Relaxed surfaces of Rb2ZrO3 (Cmc21)

Miller indices refer to the conventional cell with roughly a = 10.8 Å, b = 7.4 Å, c = 5.9 Å. A slab's termination, or an adsorbate's site, needn't be the most stable one. Unless it was free, the lattice is the bulk crystal's, which may come from another functional.

A (110) slab (12 O, 8 Rb and 4 Zr atoms), relaxed in r2SCAN with the first 8 atoms held:
24
Lattice="5.8957 0 0 0 6.533 0 0 0 27.8411" pbc="T T F"
O 0.038 3.434 11.662
Rb 4.419 5.939 12.06
O 1.63 0.904 12.979
Rb 1.472 4.748 13.795
Rb 4.419 2.3 14.046
O 4.578 6.145 14.862
Rb 1.472 1.109 15.781
O 2.986 3.614 16.179
Rb 4.462 0.083 8.119
O 4.508 4.088 8.956
Rb 1.485 5.168 9.794
O 3.007 1.26 10.102
O 5.893 1.223 10.156
Zr 4.462 2.785 10.363
Zr 1.522 1.949 11.379
O 2.963 3.469 11.628
O 0.015 3.579 16.213
Zr 4.469 5.099 16.462
Zr 1.514 4.263 17.478
O 0.059 5.789 17.739
O 2.945 5.826 17.685
Rb 4.433 1.88 18.047
O 1.56 2.96 18.885
Rb 1.514 0.432 19.722

A (312) slab (30 O, 20 Rb and 10 Zr atoms), relaxed in r2SCAN with the first 22 atoms held:
60
Lattice="8.8 0 0 1.3616 12.2536 0 0 0 26.1146" pbc="T T F"
Rb 2.271 0.392 11.097
O 5.043 4.597 11.057
O 1.292 10.66 11.079
O 2.225 3.154 11.632
O 6.346 7.321 12.305
Rb 6.087 10.107 12.606
Rb 5.13 1.979 12.655
O 3.401 5.959 12.683
O 8.45 12.022 12.705
Zr 5.479 5.691 12.794
Rb 8.922 2.173 13.226
O 3.299 10.505 13.234
Zr 1.216 10.706 13.176
O 6.986 4.314 13.256
Rb 9.327 6.299 13.275
O 9.28 9.061 13.81
O 3.24 0.974 14.482
Rb 2.982 3.76 14.783
Rb 3.386 7.886 14.832
O 5.344 5.676 14.883
O 1.656 11.866 14.861
Zr 3.735 11.598 14.972
O 3.332 0.253 8.249
O 2.418 7.772 8.186
Rb 2.214 10.402 8.153
Rb 1.291 2.224 8.316
O 8.384 5.941 8.269
Rb 5.265 7.001 8.405
Zr 1.477 6.155 8.616
O 8.086 11.169 8.796
Rb 4.969 2.609 8.867
O 2.808 4.589 8.876
Zr 6.049 11.285 8.975
O 5.34 9.589 9.52
O 8.131 1.471 10.2
Rb 8.113 8.335 10.314
Rb 7.893 4.275 10.533
O 5.133 0.04 10.647
O 1.443 6.186 10.621
Zr 8.638 12.064 10.62
Zr 2.981 4.784 11.013
Rb 3.259 8.503 11.083
O 8.967 4.106 15.264
O 5.22 10.152 15.32
Zr 6.83 4.293 15.352
Rb 7.56 12.084 15.412
Rb 7.348 8.019 15.618
O 6.061 2.605 15.794
O 1.367 6.765 16.437
Zr 0.628 5.08 16.957
Rb 0.278 1.509 17.069
O 3.844 11.707 17.091
O 7.39 5.198 17.152
Zr 5.198 10.154 17.334
Rb 3.977 1.858 17.52
Rb 1.386 9.356 17.508
O 1.967 3.838 17.665
O 4.266 8.538 17.749
O 7.096 10.354 17.656
Rb 4.413 5.918 17.794

A (311) slab (24 O, 16 Rb and 8 Zr atoms), relaxed in r2SCAN with the first 22 atoms held:
48
Lattice="8.8 0 0 0.8442 9.4186 0 0 0 26.515" pbc="T T F"
Zr 2.604 7.599 11.405
Rb 8.062 0.95 11.499
O 9.326 7.328 11.512
O 2.455 2.538 11.642
Rb 5.361 4.094 11.563
Rb 9.153 4.35 12.109
O 5.274 1.099 12.228
O 3.471 6.085 12.183
Rb 6.452 7.494 12.173
Zr 3.191 0.913 12.325
O 2.469 9.058 12.899
O 7.217 2.829 13.616
Zr 5.71 1.517 14.238
O 3.631 1.246 14.344
Rb 3.212 4.286 14.332
Rb 9.311 7.43 14.396
O 6.405 5.874 14.474
Rb 4.303 7.686 14.942
O 6.577 0.003 15.016
Rb 0.758 1.411 15.006
O 0.424 4.436 15.061
Zr 7.141 4.25 15.158
O 8.738 5.493 7.987
Rb 0.636 0.531 8.302
O 5.372 4.187 8.47
Rb 5.028 7.064 8.72
Zr 7.307 4.298 8.75
O 7.99 8.548 8.976
Rb 2.557 4.253 9.126
Rb 5.373 1.184 9.305
O 8.012 2.601 9.334
O 2.122 7.172 9.376
Zr 8.868 6.939 9.505
O 7.355 5.606 10.274
O 4.117 8.894 10.765
O 5.56 3.002 15.726
O 2.35 6.2 16.251
Zr 0.874 4.856 17.068
Rb 3.507 1.197 17.239
O 7.623 4.588 17.191
O 1.768 9.221 17.199
Rb 7.147 7.54 17.347
O 1.779 3.271 17.617
Rb 4.691 4.726 17.846
Zr 2.429 7.507 17.778
O 4.365 7.593 18.049
Rb 8.291 1.828 18.26
O 1.002 6.32 18.56

A (100) slab (12 O, 8 Rb and 4 Zr atoms), relaxed in r2SCAN:
24
Lattice="5.8957 0 0 0 7.3934 0 0 0 24.7964" pbc="T T F"
Rb 1.342 2.409 7.974
Rb 4.29 4.984 7.974
O 2.949 0.122 8.412
O 0.001 7.272 8.412
O 4.727 2.588 9.611
O 1.779 4.806 9.611
Zr 4.491 0.675 9.69
Zr 1.543 6.718 9.69
O 2.996 0.05 11.053
O 0.048 7.344 11.053
Rb 1.462 2.662 11.464
Rb 4.41 4.732 11.464
Rb 4.41 1.035 13.332
Rb 1.462 6.358 13.332
O 0.048 3.647 13.743
O 2.996 3.746 13.743
Zr 1.543 3.022 15.106
Zr 4.491 4.372 15.106
O 1.779 1.109 15.186
O 4.727 6.285 15.186
O 0.001 3.575 16.385
O 2.949 3.818 16.385
Rb 4.29 1.288 16.823
Rb 1.342 6.106 16.823
